Relaxed structures from a DFT study of the ligand transfer F* + AlCl(CH3)2 → CH3* + AlFCl(CH3), which hands CH3 to a top Li atom (originally bonded to 5 F) on LiF(100)

They can include metastable forms and reference structures, such as a clean host or a free molecule. Learned potentials proposed many of the starting structures, and made any amorphous part.

A slab (75 F and 75 Li atoms), relaxed in r2SCAN+rVV10 with the first 60 atoms held:
150
Lattice="11.5842 0 0 -5.4514 10.2214 0 0 0 25" pbc="T T F"
F 0 0 6
F 2.726 0.682 6.001
F 5.452 1.363 6.001
F 8.177 2.044 6.001
F -0.681 2.726 6
F 2.045 3.407 6.001
F 4.77 4.088 6
F 7.496 4.77 6
F -1.363 5.451 6
F 1.363 6.133 6.001
F 4.089 6.814 6
F 6.814 7.496 6
F -2.044 8.177 6
F 0.682 8.859 6
F 3.407 9.54 6
Li 7.155 0.34 6.057
Li 9.881 1.022 6.057
Li 1.022 1.703 6.057
Li 3.748 2.385 6.057
Li 6.473 3.066 6.057
Li 9.199 3.748 6.058
Li 0.341 4.429 6.057
Li 3.066 5.111 6.057
Li 5.792 5.792 6.057
Li -3.066 6.473 6.057
Li -0.341 7.155 6.058
Li 2.385 7.836 6.057
Li 5.111 8.518 6.057
Li -3.748 9.199 6.057
Li -1.022 9.881 6.058
Li 0 0 7.998
F 7.155 0.341 8.009
Li 2.725 0.681 7.998
F 9.881 1.022 8.008
Li 5.451 1.363 7.999
F 1.023 1.704 8.008
Li 8.177 2.044 7.998
F 3.748 2.385 8.009
Li -0.682 2.725 7.998
F 6.474 3.067 8.008
Li 2.044 3.407 7.998
F 9.2 3.748 8.008
Li 4.77 4.088 7.998
F 0.341 4.429 8.008
Li 7.495 4.77 7.998
F 3.067 5.111 8.009
Li -1.363 5.451 7.998
F 5.793 5.792 8.008
Li 1.363 6.133 7.998
F -3.066 6.474 8.008
Li 4.088 6.814 7.998
F -0.34 7.155 8.008
Li 6.814 7.495 7.998
F 2.385 7.837 8.009
Li -2.045 8.177 7.998
F 5.111 8.518 8.008
Li 0.681 8.858 7.998
F -3.747 9.199 8.008
Li 3.407 9.54 7.998
F -1.022 9.881 8.008
F 0 0.001 9.992
Li 7.154 0.342 9.994
F 2.723 0.682 9.991
Li 9.881 1.024 9.995
F 5.449 1.359 9.995
Li 1.02 1.704 9.994
F 8.174 2.044 9.993
Li 3.747 2.383 9.992
F -0.684 2.723 9.993
Li 6.472 3.066 9.994
F 2.04 3.407 9.995
Li 9.197 3.749 9.994
F 4.771 4.085 9.992
Li 0.34 4.43 9.993
F 7.496 4.772 9.994
Li 3.066 5.111 9.993
F -1.363 5.452 9.994
Li 5.791 5.794 9.992
F 1.362 6.134 9.995
Li -3.066 6.476 9.994
F 4.089 6.817 9.993
Li -0.34 7.156 9.993
F 6.816 7.496 9.993
Li 2.388 7.837 9.995
F -2.039 8.179 9.995
Li 5.113 8.517 9.994
F 0.687 8.857 9.995
Li -3.744 9.199 9.994
F 3.411 9.542 9.992
Li -1.021 9.88 9.993
F 7.157 0.34 11.98
Li 2.725 0.682 11.988
F 9.882 1.02 11.979
Li 5.453 1.362 11.992
F 1.022 1.703 11.98
Li 8.177 2.044 11.989
F 3.747 2.386 11.98
Li -0.681 2.727 11.991
F 6.475 3.068 11.978
Li 2.043 3.407 11.988
F 9.2 3.748 11.979
Li 4.769 4.09 11.988
F 0.342 4.43 11.978
Li 7.495 4.769 11.991
F 3.07 5.112 11.978
Li -1.363 5.45 11.988
F 5.792 5.794 11.978
Li 1.363 6.137 11.989
F -3.068 6.473 11.982
Li 4.091 6.814 11.991
F -0.343 7.155 11.98
Li 6.814 7.496 11.993
F 2.386 7.837 11.981
Li -2.046 8.177 11.988
F 5.112 8.52 11.98
Li 0.683 8.858 11.989
F -3.747 9.198 11.977
Li 3.408 9.539 11.989
F -1.023 9.882 11.976
Li -5.451 10.219 11.989
Li 7.158 0.338 13.932
Li 9.88 1.024 13.93
Li 1.023 1.704 13.932
Li 3.748 2.386 13.932
Li 6.475 3.065 13.928
Li 9.198 3.747 13.931
Li 0.343 4.432 13.93
Li 3.069 5.11 13.93
Li 5.795 5.793 13.932
Li -3.063 6.47 13.933
Li -0.341 7.158 13.931
Li 2.386 7.834 13.932
Li 5.111 8.521 13.932
Li -3.752 9.2 13.928
Li -1.023 9.881 13.927
F 0.001 0.001 13.99
F 2.725 0.681 13.99
F 5.453 1.362 13.989
F 8.18 2.042 13.99
F -0.682 2.728 13.99
F 2.043 3.408 13.989
F 4.769 4.089 13.992
F 7.497 4.766 13.991
F -1.363 5.453 13.992
F 1.369 6.134 13.988
F 4.092 6.814 13.99
F 6.814 7.499 13.991
F -2.045 8.179 13.991
F 0.681 8.858 13.989
F 3.408 9.537 13.993

A slab (1 Al, 2 C, 1 Cl, 75 F, 6 H and 75 Li atoms), relaxed in r2SCAN+rVV10 with the first 60 atoms held:
160
Lattice="11.5842 0 0 -5.4514 10.2214 0 0 0 25" pbc="T T F"
F 0 0 6
F 2.726 0.682 6.001
F 5.452 1.363 6.001
F 8.177 2.044 6.001
F -0.681 2.726 6
F 2.045 3.407 6.001
F 4.77 4.088 6
F 7.496 4.77 6
F -1.363 5.451 6
F 1.363 6.133 6.001
F 4.089 6.814 6
F 6.814 7.496 6
F -2.044 8.177 6
F 0.682 8.859 6
F 3.407 9.54 6
Li 7.155 0.34 6.057
Li 9.881 1.022 6.057
Li 1.022 1.703 6.057
Li 3.748 2.385 6.057
Li 6.473 3.066 6.057
Li 9.199 3.748 6.058
Li 0.341 4.429 6.057
Li 3.066 5.111 6.057
Li 5.792 5.792 6.057
Li -3.066 6.473 6.057
Li -0.341 7.155 6.058
Li 2.385 7.836 6.057
Li 5.111 8.518 6.057
Li -3.748 9.199 6.057
Li -1.022 9.881 6.058
Li 0 0 7.998
F 7.155 0.341 8.009
Li 2.725 0.681 7.998
F 9.881 1.022 8.008
Li 5.451 1.363 7.999
F 1.023 1.704 8.008
Li 8.177 2.044 7.998
F 3.748 2.385 8.009
Li -0.682 2.725 7.998
F 6.474 3.067 8.008
Li 2.044 3.407 7.998
F 9.2 3.748 8.008
Li 4.77 4.088 7.998
F 0.341 4.429 8.008
Li 7.495 4.77 7.998
F 3.067 5.111 8.009
Li -1.363 5.451 7.998
F 5.793 5.792 8.008
Li 1.363 6.133 7.998
F -3.066 6.474 8.008
Li 4.088 6.814 7.998
F -0.34 7.155 8.008
Li 6.814 7.495 7.998
F 2.385 7.837 8.009
Li -2.045 8.177 7.998
F 5.111 8.518 8.008
Li 0.681 8.858 7.998
F -3.747 9.199 8.008
Li 3.407 9.54 7.998
F -1.022 9.881 8.008
Li 7.157 0.342 9.998
F 2.73 0.679 9.988
Li 9.879 1.021 9.998
F 5.455 1.37 9.996
Li 1.025 1.701 9.994
F 8.175 2.053 9.999
Li 3.746 2.385 9.995
F -0.686 2.728 9.996
Li 6.47 3.056 9.988
F 2.046 3.408 9.99
Li 9.211 3.741 9.993
F 4.778 4.09 9.996
Li 0.341 4.432 9.999
F 7.497 4.77 9.979
Li 3.063 5.109 9.995
F -1.371 5.449 9.999
Li 5.784 5.798 9.986
F 1.362 6.134 9.99
Li -3.059 6.482 9.989
F 4.093 6.812 9.994
Li -0.34 7.153 9.999
F 6.817 7.488 9.996
Li 2.381 7.839 9.993
F -2.048 8.171 9.997
Li 5.111 8.521 9.994
F 0.679 8.86 9.99
Li -3.749 9.201 9.995
F 3.406 9.541 9.99
Li -1.021 9.881 9.995
F 6.133 10.219 9.99
Li 7.51 4.763 11.873
Li 0 0.001 11.99
F 7.149 0.344 11.975
Li 2.727 0.68 11.99
F 9.88 1.019 11.974
Li 5.448 1.356 11.992
F 1.035 1.696 11.961
Li 8.184 2.053 12.015
F 3.755 2.386 11.975
Li -0.674 2.721 11.988
F 6.489 3.098 12.013
Li 2.042 3.406 11.989
F 9.174 3.763 12.019
Li 4.769 4.087 11.995
F 0.343 4.431 11.974
F 3.07 5.117 11.972
Li -1.368 5.441 12.018
F 5.821 5.775 12.003
Li 1.356 6.133 11.991
F -3.086 6.446 12.016
Li 4.073 6.824 11.981
F -0.346 7.158 11.976
Li 6.816 7.498 11.999
F 2.381 7.839 11.972
Li -2.04 8.183 11.99
F 5.107 8.512 11.972
Li 0.68 8.86 11.991
F -3.746 9.193 11.976
Li 3.405 9.546 11.989
F -1.022 9.882 11.971
Li 7.164 0.327 13.94
Li 1.03 1.699 13.933
Li 3.73 2.387 13.942
F -0.628 2.693 13.923
Li 3.048 5.106 13.931
Li 5.689 5.852 13.93
Li -0.325 7.154 13.94
Li 2.378 7.84 13.937
Li 5.105 8.537 13.931
Li -3.757 9.215 13.943
Li -1.024 9.883 13.941
F 2.721 0.685 13.977
Li 9.884 1.015 13.959
F 5.434 1.348 13.982
F 8.157 2.044 13.96
Li 6.412 2.972 13.979
F 2.057 3.412 13.977
F 4.78 4.105 13.954
Li 0.351 4.429 13.959
F -1.371 5.467 13.967
F 1.363 6.133 13.979
Li -3.011 6.576 13.989
F 4.07 6.824 13.981
F 6.802 7.48 13.955
F -2.036 8.201 13.977
F 0.684 8.858 13.981
F 3.407 9.54 13.979
F 6.134 10.208 13.978
Li 9.348 3.656 14.083
F 7.489 4.78 14.474
Al 7.583 4.76 16.307
H -2.858 7.11 16.317
H 5.894 2.781 16.403
Cl 9.397 3.582 16.596
H 7.002 7.27 16.644
H 5.056 4.304 16.681
C 7.873 6.631 16.811
C 5.991 3.769 16.867
H 6.042 3.583 17.945
H -3.486 6.674 17.882

A slab (1 Al, 2 C, 1 Cl, 75 F, 6 H and 75 Li atoms), relaxed in r2SCAN+rVV10 with the first 60 atoms held:
160
Lattice="11.5842 0 0 -5.4514 10.2214 0 0 0 25" pbc="T T F"
F 0 0 6
F 2.726 0.682 6.001
F 5.452 1.363 6.001
F 8.177 2.044 6.001
F -0.681 2.726 6
F 2.045 3.407 6.001
F 4.77 4.088 6
F 7.496 4.77 6
F -1.363 5.451 6
F 1.363 6.133 6.001
F 4.089 6.814 6
F 6.814 7.496 6
F -2.044 8.177 6
F 0.682 8.859 6
F 3.407 9.54 6
Li 7.155 0.34 6.057
Li 9.881 1.022 6.057
Li 1.022 1.703 6.057
Li 3.748 2.385 6.057
Li 6.473 3.066 6.057
Li 9.199 3.748 6.058
Li 0.341 4.429 6.057
Li 3.066 5.111 6.057
Li 5.792 5.792 6.057
Li -3.066 6.473 6.057
Li -0.341 7.155 6.058
Li 2.385 7.836 6.057
Li 5.111 8.518 6.057
Li -3.748 9.199 6.057
Li -1.022 9.881 6.058
Li 0 0 7.998
F 7.155 0.341 8.009
Li 2.725 0.681 7.998
F 9.881 1.022 8.008
Li 5.451 1.363 7.999
F 1.023 1.704 8.008
Li 8.177 2.044 7.998
F 3.748 2.385 8.009
Li -0.682 2.725 7.998
F 6.474 3.067 8.008
Li 2.044 3.407 7.998
F 9.2 3.748 8.008
Li 4.77 4.088 7.998
F 0.341 4.429 8.008
Li 7.495 4.77 7.998
F 3.067 5.111 8.009
Li -1.363 5.451 7.998
F 5.793 5.792 8.008
Li 1.363 6.133 7.998
F -3.066 6.474 8.008
Li 4.088 6.814 7.998
F -0.34 7.155 8.008
Li 6.814 7.495 7.998
F 2.385 7.837 8.009
Li -2.045 8.177 7.998
F 5.111 8.518 8.008
Li 0.681 8.858 7.998
F -3.747 9.199 8.008
Li 3.407 9.54 7.998
F -1.022 9.881 8.008
F 0 -0.001 9.991
Li 7.158 0.341 9.999
F 2.727 0.681 9.989
Li 9.878 1.021 9.999
F 5.455 1.369 9.996
Li 1.025 1.703 9.995
F 8.176 2.053 9.999
Li 3.747 2.388 9.999
F -0.686 2.729 9.998
Li 6.468 3.056 9.993
F 2.045 3.408 9.991
Li 9.208 3.74 9.99
F 4.779 4.091 10
Li 0.344 4.43 9.996
F 7.496 4.769 9.98
Li 3.067 5.108 9.999
F -1.369 5.448 9.997
Li 5.782 5.796 9.989
F 1.363 6.132 9.991
Li -3.062 6.481 9.986
F 4.094 6.812 9.998
Li -0.337 7.155 9.995
F 6.815 7.489 9.996
Li 2.383 7.838 9.995
F -2.049 8.169 9.992
Li 5.11 8.521 9.996
F 0.681 8.859 9.989
Li -3.749 9.202 9.994
F 3.408 9.541 9.991
Li -1.021 9.881 9.992
Li 7.489 4.756 11.874
Li 0 0.001 11.989
F 7.158 0.342 11.974
Li 2.73 0.685 11.99
F 9.885 1.027 11.976
Li 5.449 1.358 11.987
F 1.025 1.701 11.972
Li 8.169 2.05 12.017
F 3.748 2.387 11.974
Li -0.672 2.72 11.99
F 6.491 3.094 12.018
Li 2.05 3.406 11.993
F 9.174 3.768 12.015
Li 4.779 4.083 12.015
F 0.34 4.427 11.976
F 3.069 5.117 11.976
Li -1.359 5.448 11.995
F 5.822 5.779 12.013
Li 1.364 6.133 11.99
F -3.084 6.444 12.002
Li 4.08 6.819 11.99
F -0.345 7.155 11.971
Li 6.81 7.497 11.994
F 2.383 7.837 11.972
Li -2.037 8.189 11.977
F 5.109 8.515 11.976
Li 0.683 8.864 11.99
F -3.746 9.195 11.971
Li 3.404 9.545 11.993
F -1.027 9.871 11.961
Li 9.878 1.009 13.942
F 5.421 1.312 13.926
Li 1.03 1.702 13.938
Li 0.358 4.434 13.945
Li 3.056 5.102 13.942
Li -3.007 6.575 13.931
Li -0.32 7.159 13.931
Li 2.381 7.842 13.939
Li 5.108 8.535 13.944
Li -3.755 9.22 13.931
Li -1.024 9.879 13.934
Li 7.157 0.33 13.96
F 2.715 0.68 13.977
F 8.195 2.055 13.966
Li 3.738 2.381 13.96
F -0.656 2.717 13.98
F 2.048 3.409 13.981
Li 9.304 3.695 13.99
F 4.772 4.11 13.963
F -1.374 5.462 13.954
Li 5.698 5.857 13.984
F 1.36 6.13 13.981
F 4.071 6.832 13.982
F 6.828 7.489 13.952
F -2.036 8.192 13.981
F 0.685 8.848 13.978
F 3.407 9.544 13.98
F 6.132 10.216 13.98
Li 6.383 2.919 14.084
F 7.507 4.784 14.473
H -1.738 3.602 16.339
Al 7.475 4.695 16.305
H 5.444 6.325 16.401
Cl 6.333 2.858 16.592
H -1.617 5.334 16.64
H 6.948 7.213 16.632
C -2.237 4.451 16.821
C 6.443 6.267 16.849
H -2.189 4.244 17.895
H 6.279 6.237 17.93

A slab (1 C, 74 F, 3 H and 75 Li atoms), relaxed in r2SCAN+rVV10 with the first 60 atoms held:
153
Lattice="11.5842 0 0 -5.4514 10.2214 0 0 0 25" pbc="T T F"
F 0 0 6
F 2.726 0.682 6.001
F 5.452 1.363 6.001
F 8.177 2.044 6.001
F -0.681 2.726 6
F 2.045 3.407 6.001
F 4.77 4.088 6
F 7.496 4.77 6
F -1.363 5.451 6
F 1.363 6.133 6.001
F 4.089 6.814 6
F 6.814 7.496 6
F -2.044 8.177 6
F 0.682 8.859 6
F 3.407 9.54 6
Li 7.155 0.34 6.057
Li 9.881 1.022 6.057
Li 1.022 1.703 6.057
Li 3.748 2.385 6.057
Li 6.473 3.066 6.057
Li 9.199 3.748 6.058
Li 0.341 4.429 6.057
Li 3.066 5.111 6.057
Li 5.792 5.792 6.057
Li -3.066 6.473 6.057
Li -0.341 7.155 6.058
Li 2.385 7.836 6.057
Li 5.111 8.518 6.057
Li -3.748 9.199 6.057
Li -1.022 9.881 6.058
Li 0 0 7.998
F 7.155 0.341 8.009
Li 2.725 0.681 7.998
F 9.881 1.022 8.008
Li 5.451 1.363 7.999
F 1.023 1.704 8.008
Li 8.177 2.044 7.998
F 3.748 2.385 8.009
Li -0.682 2.725 7.998
F 6.474 3.067 8.008
Li 2.044 3.407 7.998
F 9.2 3.748 8.008
Li 4.77 4.088 7.998
F 0.341 4.429 8.008
Li 7.495 4.77 7.998
F 3.067 5.111 8.009
Li -1.363 5.451 7.998
F 5.793 5.792 8.008
Li 1.363 6.133 7.998
F -3.066 6.474 8.008
Li 4.088 6.814 7.998
F -0.34 7.155 8.008
Li 6.814 7.495 7.998
F 2.385 7.837 8.009
Li -2.045 8.177 7.998
F 5.111 8.518 8.008
Li 0.681 8.858 7.998
F -3.747 9.199 8.008
Li 3.407 9.54 7.998
F -1.022 9.881 8.008
F 0 0 9.99
Li 7.155 0.34 9.994
F 2.727 0.681 9.99
Li 9.879 1.021 9.993
F 5.455 1.368 9.998
Li 1.023 1.704 9.993
F 8.175 2.05 9.997
Li 3.747 2.385 9.995
F -0.686 2.728 9.994
Li 6.47 3.06 9.992
F 2.045 3.407 9.99
Li 9.206 3.744 9.99
F 4.777 4.09 9.999
Li 0.341 4.43 9.994
F 7.496 4.77 9.987
Li 3.067 5.11 9.996
F -1.369 5.45 9.997
Li 5.787 5.795 9.993
F 1.362 6.133 9.99
Li -3.062 6.48 9.992
F 4.095 6.811 9.997
Li -0.34 7.155 9.994
F 6.816 7.489 9.997
Li 2.385 7.836 9.994
F -2.047 8.172 9.997
Li 5.112 8.518 9.994
F 0.68 8.86 9.989
Li -3.748 9.2 9.995
F 3.407 9.541 9.991
Li -1.022 9.881 9.996
Li 7.498 4.769 11.91
Li 0 0.001 11.986
F 7.151 0.338 11.972
Li 2.725 0.681 11.987
F 9.883 1.025 11.972
Li 5.451 1.362 11.996
F 1.021 1.705 11.973
Li 8.176 2.041 12.001
F 3.748 2.381 11.972
Li -0.681 2.724 11.99
F 6.488 3.089 12.009
Li 2.043 3.407 11.986
F 9.178 3.761 12.004
Li 4.769 4.088 12.005
F 0.341 4.426 11.97
F 3.065 5.114 11.97
Li -1.359 5.453 12.001
F 5.818 5.777 12.013
Li 1.364 6.134 11.986
F -3.079 6.452 12.006
Li 4.09 6.813 11.996
F -0.341 7.16 11.97
Li 6.814 7.498 12.005
F 2.385 7.835 11.973
Li -2.044 8.179 11.995
F 5.107 8.517 11.97
Li 0.681 8.859 11.988
F -3.744 9.201 11.972
Li 3.406 9.538 11.985
F -1.023 9.881 11.977
Li 7.162 0.327 13.928
Li 9.877 1.015 13.928
Li 1.018 1.706 13.93
Li 3.734 2.385 13.926
Li 0.346 4.435 13.929
Li 3.056 5.105 13.926
Li -0.327 7.156 13.929
Li 2.388 7.834 13.931
Li 5.111 8.529 13.926
Li -3.755 9.21 13.927
Li -1.023 9.881 13.935
F -0.004 0.01 13.979
F 2.721 0.684 13.985
F 5.446 1.356 13.99
F 8.18 2.007 13.964
F -0.679 2.726 13.991
Li 6.461 3.018 13.979
F 2.034 3.405 13.98
Li 9.238 3.729 13.967
F 4.729 4.08 13.96
F -1.328 5.467 13.962
Li 5.756 5.815 13.989
F 1.372 6.134 13.981
Li -3.03 6.506 13.975
F 4.086 6.815 13.991
F 6.802 7.534 13.962
F -2.04 8.187 13.989
F 0.685 8.857 13.984
F 3.41 9.53 13.982
C 7.52 4.759 15.115
H 6.602 4.351 15.578
H 7.563 5.749 15.605
H 8.297 4.211 15.677
